Relaxed structures from a DFT study of interstitial H near the interface of pseudomorphic Al0.25Ga0.75N on GaN(0001)

They can include metastable forms and reference structures, such as a clean host or a free molecule. Learned potentials proposed many of the starting structures, and made any amorphous part.

A periodic cell (Al20Ga140HN160, charge +1), relaxed in r2SCAN:
321
Lattice="12.7344 0 0 0 11.0283 0 0 0 25.7721" pbc="T T T"
N 3.183 1.84 0.67
N 6.367 1.839 0.708
N 9.546 1.837 0.663
N 12.731 1.842 0.716
N 1.588 4.594 0.72
N 4.774 4.593 0.716
N 7.955 4.596 0.708
N 11.143 4.593 0.715
N 0 7.352 0.67
N 3.18 7.354 0.716
N 6.367 7.354 0.664
N 9.547 7.356 0.708
N 1.591 10.108 0.707
N 4.773 10.108 0.709
N 7.959 10.109 0.711
N 11.137 10.108 0.708
Ga 1.595 0.919 1.322
Ga 4.773 0.92 1.325
Ga 7.962 0.921 1.33
Ga 11.131 0.92 1.325
Ga 3.181 3.671 1.335
Ga 6.368 3.674 1.337
Ga 9.545 3.668 1.325
Ga 12.732 3.677 1.347
Ga 1.585 6.435 1.335
Ga 4.782 6.438 1.323
Ga 7.952 6.436 1.329
Ga 11.141 6.438 1.323
Ga 3.182 9.194 1.337
Ga 6.366 9.185 1.33
Ga 9.547 9.19 1.341
Ga 12.731 9.188 1.325
N 1.591 0.914 3.281
N 4.777 0.918 3.284
N 7.958 0.919 3.29
N 11.131 0.917 3.283
N -0.001 3.677 3.316
N 3.179 3.675 3.309
N 6.369 3.673 3.291
N 9.543 3.671 3.283
N 1.588 6.433 3.309
N 4.781 6.438 3.281
N 7.954 6.433 3.289
N 11.135 6.438 3.281
N 3.183 9.196 3.291
N 6.367 9.188 3.289
N 9.546 9.19 3.296
N 12.73 9.194 3.284
Ga 3.184 1.821 3.905
Ga 6.367 1.837 3.922
Ga 9.546 1.837 3.925
Ga 12.729 1.819 3.9
Ga 1.59 4.595 3.929
Ga 4.788 4.602 3.902
Ga 7.957 4.596 3.92
Ga 11.123 4.602 3.9
Ga 3.196 7.361 3.901
Ga 6.37 7.355 3.925
Ga 9.543 7.354 3.921
Ga 12.717 7.362 3.905
Ga 1.589 10.106 3.919
Ga 4.779 10.11 3.92
Ga 7.956 10.111 3.924
Ga 11.136 10.109 3.92
N 3.187 1.808 5.862
N 6.366 1.839 5.882
N 9.547 1.84 5.884
N 12.726 1.807 5.859
N 4.798 4.606 5.86
N 7.956 4.598 5.88
N 11.112 4.606 5.858
N 3.204 7.37 5.86
N 6.368 7.353 5.883
N 9.545 7.353 5.881
N 12.709 7.37 5.862
N 1.589 10.105 5.881
N 4.78 10.108 5.88
N 7.956 10.11 5.883
N 11.133 10.107 5.88
N 1.588 4.594 5.965
Ga 3.259 3.631 6.431
Ga 12.651 3.629 6.427
Ga 1.589 6.523 6.431
Ga 1.589 0.911 6.513
Ga 4.786 0.908 6.519
Ga 7.956 0.917 6.519
Ga 11.127 0.907 6.518
Ga 6.378 3.675 6.519
Ga 9.533 3.675 6.518
Ga 4.781 6.438 6.514
Ga 7.957 6.434 6.519
Ga 11.131 6.438 6.513
Ga 3.19 9.204 6.518
Ga 6.369 9.189 6.519
Ga 9.543 9.189 6.519
Ga 12.723 9.204 6.518
N 3.214 3.656 8.422
N 12.69 3.652 8.419
Ga 1.582 4.591 8.401
N 1.589 6.473 8.421
N 1.589 0.922 8.47
N 4.771 0.92 8.475
N 7.956 0.919 8.475
N 11.141 0.919 8.474
N 6.362 3.677 8.477
N 9.548 3.677 8.474
N 4.769 6.431 8.472
N 7.957 6.433 8.475
N 11.143 6.432 8.471
N 3.181 9.189 8.477
N 6.364 9.19 8.475
N 9.548 9.189 8.477
N 12.732 9.189 8.475
Ga 3.18 1.829 9.116
Ga 6.366 1.836 9.117
Ga 9.547 1.838 9.114
Ga 12.733 1.825 9.116
Ga 4.778 4.602 9.118
Ga 7.957 4.597 9.116
Ga 11.13 4.603 9.116
Ga 3.19 7.354 9.118
Ga 6.367 7.354 9.114
Ga 9.546 7.353 9.116
Ga 12.723 7.355 9.116
Ga 1.589 10.108 9.116
Ga 4.777 10.109 9.116
Ga 7.956 10.11 9.116
Ga 11.138 10.109 9.116
H 1.656 4.633 10.32
N 0 1.841 11.068
N 3.183 1.844 11.066
N 6.366 1.837 11.071
N 9.55 1.839 11.065
N 4.768 4.595 11.071
N 7.961 4.599 11.069
N 11.144 4.596 11.068
N 3.178 7.35 11.071
N 9.553 7.348 11.07
N 0.004 7.352 11.066
N 6.363 7.35 11.065
N 1.588 10.115 11.071
N 4.778 10.111 11.069
N 7.955 10.11 11.07
N 11.143 10.111 11.069
N 1.601 4.602 11.326
Ga 1.593 0.922 11.722
Ga 4.779 0.915 11.717
Ga 7.96 0.919 11.715
Ga 11.135 0.916 11.716
Ga 6.374 3.676 11.705
Ga 9.544 3.674 11.715
Ga 4.776 6.435 11.722
Ga 7.957 6.436 11.715
Ga 11.143 6.436 11.721
Ga 3.186 9.199 11.706
Ga 6.368 9.188 11.715
Ga 9.548 9.19 11.704
Ga 12.73 9.197 11.717
Ga 3.243 3.641 11.784
Ga 12.684 3.648 11.756
Ga 1.59 6.504 11.784
N 6.366 3.678 13.648
N 3.183 9.191 13.649
N 9.55 9.191 13.647
N 1.623 0.94 13.676
N 4.743 0.937 13.673
N 7.989 0.938 13.671
N 11.112 0.938 13.671
N 3.194 3.635 13.715
N 9.551 3.643 13.671
N 12.726 3.673 13.681
N 1.56 6.465 13.715
N 4.804 6.451 13.676
N 7.927 6.452 13.671
N 11.175 6.452 13.676
N 6.366 9.155 13.671
N 12.732 9.156 13.673
Al 3.186 1.829 14.302
Ga 6.367 1.839 14.295
Al 9.55 1.839 14.281
Ga 12.732 1.831 14.311
Ga 1.591 4.596 14.315
Ga 4.786 4.6 14.315
Ga 7.959 4.596 14.295
Ga 11.134 4.599 14.311
Ga 3.192 7.361 14.315
Al 6.368 7.354 14.282
Ga 9.548 7.354 14.295
Al 12.726 7.36 14.301
Ga 1.591 10.109 14.298
Ga 4.777 10.11 14.296
Ga 7.958 10.11 14.293
Ga 11.139 10.11 14.295
N 3.183 1.834 16.186
N 9.55 1.84 16.171
N 6.366 1.875 16.247
N 7.927 4.578 16.247
N 6.367 7.353 16.172
N 9.549 7.389 16.247
N 12.729 7.355 16.186
N 1.622 10.091 16.25
N 4.744 10.092 16.248
N 7.989 10.092 16.245
N 11.11 10.093 16.247
N -0.001 1.872 16.258
N 1.56 4.578 16.259
N 4.808 4.58 16.26
N 11.17 4.58 16.257
N 3.186 7.391 16.26
Ga 1.597 0.92 16.865
Ga 4.771 0.921 16.861
Ga 7.965 0.923 16.854
Ga 11.133 0.922 16.86
Ga 3.184 3.668 16.863
Al 6.369 3.676 16.856
Ga 9.548 3.669 16.86
Al 12.732 3.676 16.858
Ga 1.584 6.44 16.863
Ga 4.784 6.44 16.865
Ga 7.952 6.437 16.856
Ga 11.144 6.439 16.864
Al 3.183 9.194 16.858
Ga 6.367 9.184 16.855
Al 9.549 9.191 16.85
Ga 12.732 9.187 16.862
N 6.367 3.676 18.744
N 12.732 3.677 18.745
N 3.182 9.192 18.745
N 9.549 9.191 18.739
N 1.623 0.938 18.816
N 4.742 0.938 18.813
N 7.991 0.939 18.808
N 11.107 0.938 18.812
N 3.183 3.639 18.815
N 9.549 3.638 18.812
N 1.557 6.453 18.815
N 4.808 6.453 18.816
N 7.925 6.453 18.81
N 11.173 6.453 18.815
N 6.366 9.152 18.809
N 12.733 9.154 18.814
Al 3.183 1.838 19.418
Ga 6.367 1.845 19.417
Al 9.549 1.838 19.415
Ga 12.732 1.845 19.419
Ga 1.585 4.592 19.419
Ga 4.781 4.592 19.419
Ga 7.952 4.593 19.417
Ga 11.146 4.592 19.419
Ga 3.183 7.36 19.419
Al 6.367 7.353 19.416
Ga 9.549 7.36 19.417
Al 12.733 7.353 19.417
Ga 1.596 10.107 19.421
Ga 4.769 10.106 19.418
Ga 7.963 10.107 19.414
Ga 11.134 10.107 19.417
N 3.182 1.839 21.305
N 9.549 1.839 21.302
N 6.366 7.353 21.303
N 12.733 7.352 21.305
N 6.366 1.876 21.373
N 12.733 1.877 21.375
N 1.557 4.577 21.375
N 4.807 4.577 21.374
N 7.925 4.577 21.373
N 11.174 4.577 21.374
N 3.182 7.39 21.375
N 9.549 7.391 21.372
N 1.623 10.091 21.376
N 4.741 10.091 21.373
N 7.99 10.091 21.37
N 11.108 10.091 21.373
Ga 1.597 0.924 21.976
Ga 4.768 0.923 21.975
Ga 7.964 0.923 21.973
Ga 11.134 0.923 21.974
Ga 3.182 3.669 21.976
Al 6.365 3.676 21.976
Ga 9.549 3.669 21.974
Al 12.733 3.677 21.977
Ga 1.584 6.437 21.976
Ga 4.78 6.437 21.976
Ga 7.951 6.438 21.973
Ga 11.147 6.437 21.976
Al 3.182 9.19 21.976
Ga 6.366 9.184 21.973
Al 9.548 9.191 21.974
Ga 12.732 9.183 21.975
N 1.625 0.941 23.934
N 4.738 0.94 23.931
N 7.992 0.939 23.929
N 11.106 0.94 23.931
N 3.181 3.637 23.934
N 9.549 3.636 23.931
N 6.365 3.677 23.868
N 12.733 3.677 23.871
N 1.555 6.452 23.934
N 4.808 6.453 23.934
N 7.922 6.454 23.929
N 11.176 6.453 23.933
N 12.732 9.149 23.931
N 3.182 9.19 23.869
N 6.366 9.151 23.929
N 9.548 9.191 23.866
Al 3.183 1.839 24.54
Ga 6.367 1.842 24.526
Al 9.548 1.838 24.536
Ga 12.732 1.843 24.53
Ga 1.586 4.593 24.532
Ga 4.777 4.593 24.53
Ga 7.953 4.594 24.526
Ga 11.144 4.593 24.53
Al -0.001 7.352 24.54
Ga 3.181 7.356 24.53
Al 6.366 7.353 24.536
Ga 9.548 7.358 24.526
Ga 1.593 10.107 24.525
Ga 4.771 10.107 24.527
Ga 7.961 10.108 24.528
Ga 11.136 10.107 24.526

A periodic cell (Al20Ga140HN160, charge +1), relaxed in r2SCAN:
321
Lattice="12.7344 0 0 0 11.0283 0 0 0 25.7721" pbc="T T T"
N -0.001 1.839 0.707
N 3.185 1.837 0.664
N 6.366 1.84 0.711
N 9.548 1.837 0.664
N 1.591 4.596 0.716
N 4.778 4.593 0.709
N 7.954 4.593 0.709
N 11.142 4.596 0.716
N -0.001 7.352 0.675
N 3.182 7.352 0.716
N 6.366 7.353 0.663
N 9.551 7.352 0.716
N 1.591 10.107 0.716
N 4.775 10.109 0.709
N 7.958 10.109 0.709
N 11.142 10.107 0.716
Ga 1.597 0.925 1.325
Ga 4.771 0.921 1.33
Ga 7.962 0.921 1.33
Ga 11.136 0.925 1.325
Ga -0.001 3.673 1.334
Ga 3.187 3.668 1.325
Ga 6.366 3.674 1.343
Ga 9.545 3.668 1.325
Ga 1.585 6.436 1.335
Ga 4.783 6.433 1.325
Ga 7.949 6.433 1.325
Ga 11.147 6.436 1.335
Ga -0.001 9.183 1.335
Ga 3.187 9.192 1.335
Ga 6.366 9.184 1.329
Ga 9.546 9.192 1.335
N 1.595 0.926 3.284
N 4.774 0.919 3.289
N 7.958 0.919 3.289
N 11.138 0.926 3.284
N -0.001 3.67 3.289
N 3.189 3.671 3.284
N 6.366 3.675 3.298
N 9.543 3.671 3.284
N 1.587 6.435 3.309
N 4.781 6.43 3.284
N 7.951 6.43 3.284
N 11.145 6.435 3.309
N -0.001 9.186 3.309
N 3.189 9.193 3.289
N 6.366 9.187 3.289
N 9.543 9.193 3.288
Ga -0.001 1.833 3.92
Ga 3.188 1.837 3.924
Ga 6.366 1.837 3.924
Ga 9.545 1.837 3.924
Ga 1.595 4.578 3.901
Ga 4.776 4.594 3.922
Ga 7.956 4.594 3.922
Ga 11.138 4.578 3.901
Ga -0.001 7.352 3.934
Ga 3.199 7.357 3.901
Ga 6.366 7.352 3.924
Ga 9.534 7.357 3.901
Ga 1.605 10.119 3.901
Ga 4.78 10.112 3.922
Ga 7.952 10.112 3.922
Ga 11.128 10.119 3.901
N -0.001 1.833 5.881
N 3.19 1.836 5.882
N 6.366 1.838 5.883
N 9.543 1.836 5.882
N 1.597 4.565 5.86
N 4.775 4.596 5.882
N 7.957 4.596 5.882
N 11.136 4.565 5.86
N 3.21 7.362 5.86
N 6.366 7.355 5.882
N 9.523 7.362 5.86
N 1.614 10.128 5.86
N 4.778 10.11 5.881
N 7.955 10.11 5.881
N 11.119 10.128 5.86
N -0.001 7.352 5.969
Ga 1.671 6.386 6.43
Ga 11.061 6.386 6.43
Ga -0.001 9.283 6.43
Ga 1.599 0.932 6.518
Ga 4.78 0.917 6.52
Ga 7.953 0.917 6.52
Ga 11.133 0.932 6.518
Ga -0.001 3.668 6.513
Ga 3.196 3.665 6.519
Ga 6.366 3.674 6.519
Ga 9.537 3.665 6.519
Ga 4.788 6.431 6.519
Ga 7.944 6.431 6.519
Ga 3.192 9.195 6.514
Ga 6.366 9.191 6.519
Ga 9.541 9.195 6.514
N 1.627 6.411 8.42
N 11.105 6.411 8.42
Ga -0.001 7.352 8.395
N -0.001 9.232 8.42
N 1.591 0.918 8.475
N 4.774 0.918 8.475
N 7.958 0.918 8.475
N 11.142 0.917 8.475
N -0.001 3.679 8.473
N 3.181 3.677 8.475
N 6.366 3.676 8.478
N 9.552 3.677 8.475
N 4.772 6.434 8.475
N 7.96 6.434 8.475
N 3.179 9.188 8.473
N 6.366 9.189 8.475
N 9.553 9.188 8.473
Ga -0.001 1.834 9.116
Ga 3.186 1.837 9.114
Ga 6.366 1.836 9.116
Ga 9.547 1.837 9.114
Ga 1.591 4.585 9.118
Ga 4.775 4.595 9.117
Ga 7.958 4.595 9.117
Ga 11.142 4.585 9.118
Ga 3.19 7.357 9.118
Ga 6.366 7.353 9.114
Ga 9.543 7.357 9.118
Ga 1.6 10.113 9.117
Ga 4.778 10.111 9.116
Ga 7.954 10.111 9.116
Ga 11.133 10.113 9.117
H -0.001 7.351 10.31
N -0.001 1.839 11.071
N 3.184 1.837 11.064
N 6.366 1.833 11.07
N 9.549 1.837 11.064
N 1.593 4.6 11.07
N 4.772 4.596 11.071
N 7.961 4.596 11.071
N 11.139 4.6 11.071
N 3.179 7.347 11.07
N 9.554 7.347 11.07
N 6.366 7.353 11.064
N 1.584 10.109 11.07
N 4.774 10.107 11.07
N 7.959 10.107 11.07
N 11.149 10.109 11.07
N -0.001 7.352 11.318
Ga 1.595 0.927 11.717
Ga 4.774 0.918 11.715
Ga 7.958 0.918 11.715
Ga 11.137 0.927 11.717
Ga -0.001 3.677 11.711
Ga 3.188 3.668 11.716
Ga 6.366 3.674 11.704
Ga 9.544 3.668 11.716
Ga 4.783 6.433 11.716
Ga 7.95 6.432 11.716
Ga 3.183 9.19 11.711
Ga 6.366 9.189 11.716
Ga 9.55 9.19 11.711
Ga 1.645 6.401 11.779
Ga 11.087 6.401 11.779
Ga -0.001 9.252 11.779
N 6.366 3.676 13.648
N 1.622 0.937 13.672
N 4.743 0.935 13.671
N 7.989 0.936 13.671
N 11.11 0.937 13.672
N 3.182 3.639 13.672
N 9.55 3.639 13.672
N -0.001 3.678 13.653
N 1.57 6.444 13.71
N 11.163 6.445 13.71
N 4.805 6.452 13.672
N 7.927 6.451 13.672
N -0.001 9.166 13.71
N 3.18 9.189 13.653
N 6.366 9.154 13.671
N 9.552 9.189 13.653
Ga -0.001 1.837 14.298
Al 3.185 1.837 14.282
Ga 6.366 1.838 14.293
Al 9.548 1.837 14.282
Ga 1.593 4.584 14.314
Ga 4.776 4.594 14.295
Ga 7.957 4.594 14.295
Ga 11.139 4.584 14.314
Al -0.001 7.352 14.303
Ga 3.193 7.355 14.314
Al 6.366 7.352 14.282
Ga 9.54 7.355 14.314
Ga 1.599 10.116 14.314
Ga 4.776 10.109 14.295
Ga 7.957 10.109 14.295
Ga 11.133 10.115 14.314
N 3.183 1.838 16.173
N 9.55 1.838 16.173
N -0.001 1.873 16.25
N 6.366 1.873 16.246
N 4.805 4.577 16.247
N 7.927 4.577 16.247
N -0.001 7.352 16.187
N 6.367 7.351 16.172
N 4.744 10.091 16.247
N 7.989 10.091 16.247
N 1.56 4.573 16.26
N 11.173 4.573 16.26
N 3.186 7.389 16.259
N 9.547 7.389 16.26
N 1.625 10.093 16.26
N 11.108 10.093 16.26
Ga 1.598 0.925 16.862
Ga 4.769 0.922 16.855
Ga 7.964 0.922 16.855
Ga 11.134 0.925 16.862
Al -0.001 3.673 16.861
Ga 3.186 3.667 16.861
Al 6.366 3.675 16.85
Ga 9.547 3.667 16.861
Ga 1.587 6.435 16.864
Ga 4.784 6.435 16.86
Ga 7.949 6.435 16.86
Ga 11.146 6.435 16.864
Ga -0.001 9.185 16.864
Al 3.186 9.191 16.86
Ga 6.366 9.182 16.856
Al 9.547 9.191 16.86
N -0.001 3.675 18.747
N 6.366 3.676 18.739
N 3.183 9.19 18.747
N 9.549 9.19 18.747
N 1.624 0.939 18.814
N 4.741 0.937 18.809
N 7.991 0.938 18.809
N 11.109 0.939 18.814
N 3.184 3.637 18.813
N 9.549 3.637 18.813
N 1.558 6.451 18.815
N 4.808 6.451 18.813
N 7.924 6.451 18.813
N 11.174 6.452 18.815
N -0.001 9.152 18.816
N 6.366 9.151 18.81
Ga -0.001 1.844 19.421
Al 3.184 1.837 19.416
Ga 6.366 1.844 19.414
Al 9.549 1.837 19.416
Ga 1.586 4.591 19.419
Ga 4.781 4.591 19.417
Ga 7.951 4.591 19.417
Ga 11.147 4.591 19.419
Al -0.001 7.352 19.418
Ga 3.184 7.358 19.419
Al 6.366 7.352 19.416
Ga 9.549 7.358 19.419
Ga 1.597 10.106 19.419
Ga 4.77 10.106 19.418
Ga 7.963 10.106 19.417
Ga 11.135 10.106 19.419
N 3.183 1.838 21.303
N 9.55 1.838 21.303
N -0.001 7.352 21.306
N 6.367 7.352 21.303
N -0.001 1.875 21.376
N 6.366 1.876 21.37
N 1.558 4.576 21.375
N 4.808 4.576 21.373
N 7.925 4.575 21.373
N 11.174 4.576 21.375
N 3.183 7.39 21.375
N 9.55 7.39 21.375
N 1.624 10.09 21.375
N 4.742 10.09 21.373
N 7.991 10.09 21.373
N 11.109 10.089 21.375
Ga 1.598 0.922 21.975
Ga 4.769 0.923 21.973
Ga 7.964 0.923 21.973
Ga 11.134 0.922 21.975
Al -0.001 3.676 21.978
Ga 3.183 3.668 21.975
Al 6.366 3.675 21.974
Ga 9.55 3.668 21.975
Ga 1.584 6.437 21.977
Ga 4.781 6.436 21.975
Ga 7.952 6.436 21.975
Ga 11.148 6.437 21.977
Ga -0.001 9.182 21.977
Al 3.183 9.19 21.977
Ga 6.366 9.182 21.974
Al 9.55 9.19 21.977
N 1.626 0.938 23.932
N 4.74 0.939 23.929
N 7.992 0.939 23.929
N 11.106 0.938 23.932
N 3.182 3.636 23.932
N 9.55 3.636 23.932
N -0.001 3.677 23.871
N 6.366 3.675 23.866
N 1.555 6.453 23.934
N 4.809 6.453 23.932
N 7.924 6.453 23.932
N 11.177 6.453 23.934
N -0.001 9.149 23.935
N 6.366 9.15 23.929
N 3.182 9.189 23.871
N 9.55 9.189 23.871
Ga -0.001 1.841 24.526
Al 3.184 1.837 24.537
Ga 6.366 1.842 24.529
Al 9.549 1.837 24.536
Ga 1.588 4.593 24.531
Ga 4.779 4.592 24.527
Ga 7.953 4.592 24.527
Ga 11.144 4.593 24.531
Al -0.001 7.352 24.542
Ga 3.183 7.355 24.53
Al 6.366 7.353 24.536
Ga 9.55 7.355 24.53
Ga 1.594 10.106 24.531
Ga 4.772 10.108 24.527
Ga 7.96 10.108 24.527
Ga 11.139 10.106 24.531

A periodic cell (Al20Ga140HN160, charge +1), relaxed in r2SCAN:
321
Lattice="12.7344 0 0 0 11.0283 0 0 0 25.7721" pbc="T T T"
N 0.001 1.84 0.715
N 3.185 1.838 0.669
N 6.369 1.84 0.713
N 9.552 1.838 0.668
N 1.592 4.594 0.716
N 4.779 4.594 0.714
N 7.959 4.594 0.713
N 11.146 4.594 0.715
N 0.002 7.352 0.67
N 3.185 7.354 0.714
N 6.37 7.352 0.668
N 9.552 7.354 0.714
N 1.595 10.108 0.713
N 4.776 10.108 0.713
N 7.962 10.108 0.714
N 11.142 10.108 0.714
Ga 1.598 0.921 1.333
Ga 4.773 0.921 1.333
Ga 7.966 0.921 1.335
Ga 11.138 0.921 1.334
Ga 0.001 3.676 1.347
Ga 3.186 3.67 1.335
Ga 6.37 3.676 1.345
Ga 9.552 3.67 1.334
Ga 1.588 6.436 1.335
Ga 4.783 6.437 1.333
Ga 7.956 6.436 1.335
Ga 11.149 6.436 1.334
Ga 0.001 9.184 1.334
Ga 3.185 9.191 1.345
Ga 6.369 9.184 1.335
Ga 9.552 9.19 1.347
N 1.596 0.918 3.291
N 4.778 0.918 3.292
N 7.964 0.919 3.293
N 11.142 0.918 3.293
N 0.003 3.675 3.303
N 3.187 3.673 3.295
N 6.372 3.675 3.299
N 9.553 3.672 3.293
N 1.593 6.434 3.296
N 4.782 6.435 3.291
N 7.961 6.433 3.294
N 11.147 6.433 3.293
N 0.002 9.187 3.293
N 3.187 9.19 3.3
N 6.371 9.187 3.293
N 9.553 9.189 3.301
Ga 0.002 1.833 3.92
Ga 3.187 1.833 3.921
Ga 6.371 1.836 3.924
Ga 9.553 1.837 3.928
Ga 1.596 4.594 3.922
Ga 4.782 4.596 3.918
Ga 7.964 4.595 3.924
Ga 11.142 4.595 3.922
Ga 0.001 7.352 3.926
Ga 3.189 7.352 3.92
Ga 6.372 7.352 3.928
Ga 9.554 7.35 3.926
Ga 1.594 10.107 3.923
Ga 4.78 10.108 3.924
Ga 7.961 10.109 3.925
Ga 11.145 10.108 3.925
N 0.002 1.83 5.881
N 3.188 1.829 5.88
N 6.371 1.837 5.885
N 9.554 1.836 5.887
N 1.598 4.592 5.891
N 4.787 4.597 5.878
N 7.965 4.595 5.885
N 11.144 4.595 5.884
N 9.556 7.349 5.887
N 0.002 7.352 5.886
N 3.192 7.353 5.881
N 6.374 7.351 5.886
N 1.595 10.106 5.884
N 4.781 10.107 5.884
N 7.963 10.108 5.885
N 11.146 10.106 5.886
Ga 1.594 0.914 6.51
Ga 4.783 0.914 6.512
Ga 7.962 0.916 6.516
Ga 11.143 0.914 6.515
Ga 3.203 3.666 6.482
Ga 6.376 3.674 6.512
Ga 9.553 3.674 6.515
Ga 12.729 3.667 6.496
Ga 1.598 6.442 6.497
Ga 4.783 6.434 6.511
Ga 7.965 6.432 6.516
Ga 11.146 6.431 6.517
Ga 0.002 9.191 6.514
Ga 3.189 9.191 6.513
Ga 6.373 9.189 6.515
Ga 9.553 9.188 6.516
N 1.593 0.916 8.473
N 4.78 0.916 8.473
N 7.961 0.917 8.475
N 11.143 0.915 8.475
N 0.005 3.667 8.468
N 3.219 3.657 8.452
N 6.375 3.676 8.476
N 9.556 3.673 8.477
N 1.603 6.431 8.467
N 4.781 6.434 8.473
N 7.966 6.432 8.476
N 11.152 6.428 8.482
N 0.005 9.188 8.476
N 3.187 9.19 8.477
N 6.371 9.19 8.475
N 9.553 9.186 8.478
Ga 1.635 4.569 8.956
Ga -0.001 1.826 9.103
Ga 3.188 1.823 9.093
Ga 6.372 1.836 9.106
Ga 9.551 1.834 9.108
Ga 4.792 4.601 9.094
Ga 7.966 4.597 9.107
Ga 11.141 4.588 9.104
Ga 9.556 7.349 9.111
Ga 0.007 7.355 9.101
Ga 3.195 7.354 9.102
Ga 6.376 7.354 9.106
Ga 1.595 10.106 9.108
Ga 4.783 10.108 9.105
Ga 7.961 10.108 9.11
Ga 11.143 10.105 9.107
H 0.638 5.167 10.701
N 1.477 4.661 11.02
N 6.36 1.845 11.065
N 9.546 1.838 11.064
N 12.723 1.801 11.066
N 3.159 1.857 11.054
N 4.748 4.611 11.059
N 7.953 4.601 11.066
N 11.149 4.587 11.075
N 0.018 7.342 11.07
N 9.559 7.343 11.07
N 3.211 7.374 11.066
N 6.373 7.358 11.062
N 1.591 10.107 11.068
N 4.781 10.127 11.065
N 7.957 10.113 11.068
N 11.14 10.098 11.066
Ga 1.585 0.906 11.717
Ga 4.775 0.929 11.708
Ga 7.954 0.921 11.709
Ga 11.117 0.895 11.713
Ga 3.236 3.648 11.724
Ga 6.366 3.68 11.697
Ga 9.533 3.673 11.71
Ga 4.793 6.45 11.716
Ga 7.96 6.438 11.712
Ga 11.142 6.435 11.725
Ga 3.198 9.218 11.703
Ga 6.37 9.196 11.71
Ga 9.544 9.184 11.7
Ga 12.728 9.195 11.712
Ga 12.644 3.567 11.773
Ga 1.646 6.568 11.79
N 3.159 3.655 13.648
N 6.354 3.683 13.639
N 3.182 9.196 13.646
N 9.546 9.191 13.645
N 1.615 0.938 13.67
N 4.734 0.949 13.663
N 7.982 0.942 13.666
N 11.104 0.936 13.67
N 9.543 3.643 13.667
N 12.723 3.667 13.675
N 1.566 6.466 13.7
N 4.804 6.458 13.67
N 7.925 6.454 13.668
N 11.174 6.451 13.677
N 6.362 9.161 13.668
N 12.731 9.156 13.669
Al 3.172 1.839 14.278
Ga 6.362 1.844 14.29
Al 9.543 1.84 14.279
Ga 12.725 1.82 14.315
Ga 1.577 4.602 14.304
Ga 4.773 4.607 14.294
Ga 7.95 4.6 14.291
Ga 11.124 4.6 14.308
Ga 3.2 7.37 14.317
Al 6.369 7.36 14.28
Ga 9.545 7.356 14.295
Al 12.723 7.363 14.295
Ga 1.589 10.108 14.297
Ga 4.774 10.119 14.293
Ga 7.956 10.114 14.291
Ga 11.134 10.107 14.295
N 3.177 1.847 16.164
N 9.546 1.841 16.168
N 6.362 1.878 16.24
N 1.555 4.581 16.245
N 4.798 4.58 16.239
N 7.922 4.58 16.242
N 6.364 7.356 16.169
N 9.547 7.39 16.245
N 12.73 7.356 16.178
N 1.62 10.095 16.246
N 4.741 10.098 16.243
N 7.987 10.095 16.242
N 11.108 10.093 16.245
N 12.729 1.873 16.255
N 11.167 4.58 16.251
N 3.184 7.394 16.256
Al 6.362 3.679 16.848
Ga 1.596 0.925 16.86
Ga 4.765 0.929 16.854
Ga 7.96 0.925 16.853
Ga 11.127 0.923 16.86
Ga 3.178 3.673 16.86
Ga 9.542 3.67 16.858
Al 12.728 3.678 16.856
Ga 1.582 6.442 16.862
Ga 4.783 6.44 16.86
Ga 7.949 6.44 16.855
Ga 11.143 6.441 16.862
Al 3.182 9.198 16.856
Ga 6.364 9.188 16.855
Al 9.546 9.193 16.851
Ga 12.73 9.188 16.861
N 6.363 3.679 18.735
N 12.731 3.679 18.74
N 3.181 9.194 18.741
N 9.548 9.193 18.738
N 1.623 0.941 18.809
N 4.739 0.942 18.805
N 7.988 0.941 18.805
N 11.105 0.94 18.81
N 3.18 3.641 18.808
N 9.546 3.64 18.808
N 1.557 6.455 18.81
N 4.807 6.454 18.809
N 7.923 6.454 18.806
N 11.173 6.455 18.811
N 6.364 9.155 18.806
N 12.732 9.155 18.81
Al 3.182 1.841 19.417
Ga 6.364 1.848 19.415
Al 9.547 1.84 19.416
Ga 12.731 1.847 19.418
Ga 1.583 4.594 19.42
Ga 4.779 4.594 19.419
Ga 7.949 4.594 19.416
Ga 11.144 4.594 19.419
Ga 3.182 7.362 19.418
Al 6.366 7.355 19.415
Ga 9.547 7.362 19.418
Al 12.732 7.355 19.417
Ga 1.595 10.109 19.42
Ga 4.768 10.11 19.417
Ga 7.962 10.109 19.416
Ga 11.133 10.108 19.419
N 3.182 1.84 21.302
N 9.549 1.84 21.301
N -0.001 7.354 21.302
N 6.366 7.354 21.301
N 6.366 1.878 21.369
N 12.733 1.878 21.371
N 1.558 4.578 21.372
N 4.807 4.578 21.371
N 7.924 4.578 21.37
N 11.174 4.578 21.372
N 3.183 7.392 21.371
N 9.549 7.392 21.371
N 1.623 10.092 21.373
N 4.742 10.093 21.37
N 7.99 10.092 21.37
N 11.108 10.092 21.372
Ga 1.597 0.925 21.978
Ga 4.768 0.925 21.977
Ga 7.964 0.924 21.976
Ga 11.134 0.924 21.977
Ga 3.182 3.67 21.978
Al 6.366 3.678 21.977
Ga 9.549 3.67 21.977
Al 12.733 3.678 21.978
Ga 1.584 6.439 21.978
Ga 4.781 6.439 21.977
Ga 7.951 6.439 21.977
Ga 11.148 6.439 21.977
Al 3.183 9.192 21.977
Ga 6.366 9.185 21.976
Al 9.549 9.192 21.977
Ga 12.733 9.184 21.978
N 1.627 0.94 23.932
N 4.741 0.94 23.931
N 7.994 0.94 23.931
N 11.108 0.94 23.932
N 3.183 3.637 23.933
N 9.551 3.637 23.931
N 0 3.677 23.869
N 6.367 3.677 23.868
N 1.557 6.454 23.932
N 4.81 6.454 23.932
N 7.924 6.454 23.931
N 11.177 6.454 23.932
N 0 9.151 23.932
N 3.184 9.191 23.869
N 6.367 9.151 23.931
N 9.55 9.191 23.868
Ga 0 1.843 24.533
Al 3.184 1.839 24.542
Ga 6.368 1.843 24.532
Al 9.551 1.839 24.541
Ga 1.588 4.594 24.534
Ga 4.78 4.594 24.533
Ga 7.955 4.594 24.533
Ga 11.146 4.594 24.533
Al 0 7.353 24.543
Ga 3.184 7.357 24.533
Al 6.368 7.353 24.541
Ga 9.551 7.357 24.533
Ga 1.596 10.108 24.532
Ga 4.772 10.108 24.532
Ga 7.963 10.108 24.533
Ga 11.139 10.108 24.533
